Relaxed structures: Fm-3m TiN(100) on Im-3m V(110)

5 cells of TiN(100) on 7 of V(110), with [001] along [1-10]; the film is strained by −0.5% and −1.5% in the plane and +0.6% along its normal. The learned potential PET-MAD placed the film on the substrate, for up to three pairs of terminations. DFT then relaxed up to 6 Å on each side of the interface, with the rest of the substrate held and the rest of the film rigid, and the same atoms of each slab alone.

The interface (30 N, 30 Ti and 42 V atoms), relaxed in r2SCAN+rVV10:
102
Lattice="-3.4397 2.4322 0 -7.7394 -7.2968 0 0 0 38.4" pbc="T T F"
V -6.877 -6.093 7.565
V -7.737 -3.66 7.565
V -5.157 -3.66 7.565
V -6.017 -1.228 7.565
V -3.437 -1.228 7.565
V -4.297 1.204 7.565
V -1.717 1.204 7.565
V -8.599 -4.874 9.53
V -6.019 -4.874 9.53
V -6.879 -2.441 9.53
V -4.299 -2.441 9.53
V -5.159 -0.009 9.53
V -2.579 -0.009 9.53
V -3.439 2.423 9.53
V -6.88 -6.082 11.665
V -7.74 -3.65 11.665
V -5.16 -3.65 11.665
V -6.02 -1.218 11.665
V -3.441 -1.218 11.665
V -4.3 1.214 11.665
V -1.721 1.214 11.665
V -7.69 -7.227 13.665
V -5.208 -0.067 13.665
V -2.579 0.002 13.676
V -8.542 -4.786 13.758
V -4.355 -2.508 13.759
V -5.996 -4.831 13.87
V -6.9 -2.462 13.87
V -4.297 1.22 15.547
V -9.338 -5.91 15.643
V -3.556 -1.378 15.645
V -6.834 -6.016 15.921
V -6.059 -1.272 15.922
V -5.166 -3.661 16.078
V -7.726 -3.628 16.077
V -2.575 0.006 17.136
V -5.013 0.206 17.806
V -3.578 2.238 17.806
V -8.797 -5.143 18.147
V -4.094 -2.144 18.147
V -6.095 -4.969 18.216
V -6.796 -2.317 18.216
Ti -2.576 0.005 19.782
N -4.295 1.222 19.755
N -9.085 -5.551 20.127
N -3.806 -1.736 20.127
Ti -7.359 -6.759 20.186
N -6.177 -5.087 20.221
N -6.714 -2.199 20.22
Ti -5.532 -0.528 20.186
Ti -7.889 -3.86 20.276
Ti -5.002 -3.426 20.276
Ti -9.134 -5.621 22.227
Ti -3.756 -1.665 22.227
N -2.576 0.005 22.184
N -7.403 -6.821 22.267
Ti -6.197 -5.117 22.304
N -7.912 -3.893 22.328
N -4.979 -3.393 22.328
Ti -6.693 -2.169 22.305
N -5.488 -0.465 22.267
Ti -4.296 1.221 22.29
Ti -7.399 -6.816 24.387
N -9.116 -5.596 24.389
N -6.188 -5.104 24.422
Ti -7.913 -3.895 24.416
Ti -4.977 -3.392 24.415
N -6.702 -2.182 24.422
N -3.774 -1.69 24.389
Ti -5.492 -0.47 24.387
Ti -2.575 0.005 24.397
N -4.295 1.221 24.391
N -7.39 -6.805 26.508
Ti -9.111 -5.588 26.539
Ti -6.188 -5.102 26.539
N -7.906 -3.887 26.508
N -4.982 -3.4 26.508
Ti -6.704 -2.183 26.539
Ti -3.78 -1.697 26.539
N -5.498 -0.482 26.508
N -2.574 0.005 26.508
Ti -4.296 1.222 26.539
Ti -7.392 -6.806 28.625
N -9.11 -5.59 28.645
N -6.186 -5.103 28.645
Ti -7.907 -3.888 28.625
Ti -4.984 -3.401 28.625
N -6.702 -2.185 28.645
N -3.778 -1.698 28.645
Ti -5.5 -0.482 28.625
Ti -2.576 0.004 28.625
N -4.294 1.221 28.645
Ti -9.109 -5.591 30.636
Ti -6.185 -5.104 30.636
Ti -6.701 -2.186 30.636
Ti -3.777 -1.699 30.636
Ti -4.293 1.22 30.636
N -7.388 -6.805 30.829
N -7.904 -3.886 30.829
N -4.98 -3.399 30.829
N -5.496 -0.481 30.829
N -2.572 0.006 30.829

The strained slab of Fm-3m TiN(100) alone (30 N and 30 Ti atoms), relaxed in r2SCAN+rVV10:
60
Lattice="-3.4397 2.4322 0 -7.7394 -7.2968 0 0 0 24" pbc="T T F"
N -9.107 -5.585 6.65
N -6.184 -5.099 6.65
N -6.7 -2.18 6.65
N -3.776 -1.694 6.65
N -4.292 1.225 6.65
Ti -7.388 -6.801 6.828
Ti -7.904 -3.882 6.828
Ti -4.98 -3.396 6.828
Ti -5.496 -0.477 6.828
Ti -2.572 0.009 6.828
N -7.387 -6.801 8.81
N -7.903 -3.882 8.81
N -4.98 -3.396 8.81
N -5.495 -0.477 8.81
N -2.572 0.009 8.81
Ti -9.107 -5.585 8.857
Ti -6.183 -5.098 8.857
Ti -6.699 -2.18 8.857
Ti -3.776 -1.693 8.857
Ti -4.292 1.225 8.857
Ti -7.387 -6.801 10.908
Ti -7.903 -3.882 10.907
Ti -4.98 -3.396 10.908
Ti -5.495 -0.477 10.908
Ti -2.571 0.009 10.908
N -9.107 -5.585 10.973
N -6.183 -5.098 10.973
N -6.7 -2.179 10.973
N -3.775 -1.693 10.973
N -4.291 1.225 10.973
N -7.386 -6.801 13.049
N -7.902 -3.883 13.049
N -4.978 -3.396 13.049
N -5.494 -0.478 13.049
N -2.571 0.009 13.049
Ti -9.108 -5.584 13.079
Ti -6.184 -5.098 13.079
Ti -6.7 -2.179 13.079
Ti -3.776 -1.693 13.079
Ti -4.292 1.226 13.079
Ti -7.388 -6.802 15.165
N -9.106 -5.586 15.186
N -6.182 -5.099 15.186
Ti -7.904 -3.884 15.165
Ti -4.98 -3.397 15.165
N -6.698 -2.181 15.186
N -3.775 -1.694 15.186
Ti -5.496 -0.478 15.165
Ti -2.572 0.008 15.165
N -4.291 1.225 15.186
Ti -9.105 -5.587 17.176
Ti -6.181 -5.1 17.176
Ti -6.697 -2.181 17.176
Ti -3.774 -1.695 17.176
Ti -4.29 1.224 17.176
N -7.385 -6.801 17.369
N -7.901 -3.882 17.369
N -4.977 -3.395 17.369
N -5.493 -0.477 17.369
N -2.569 0.01 17.369
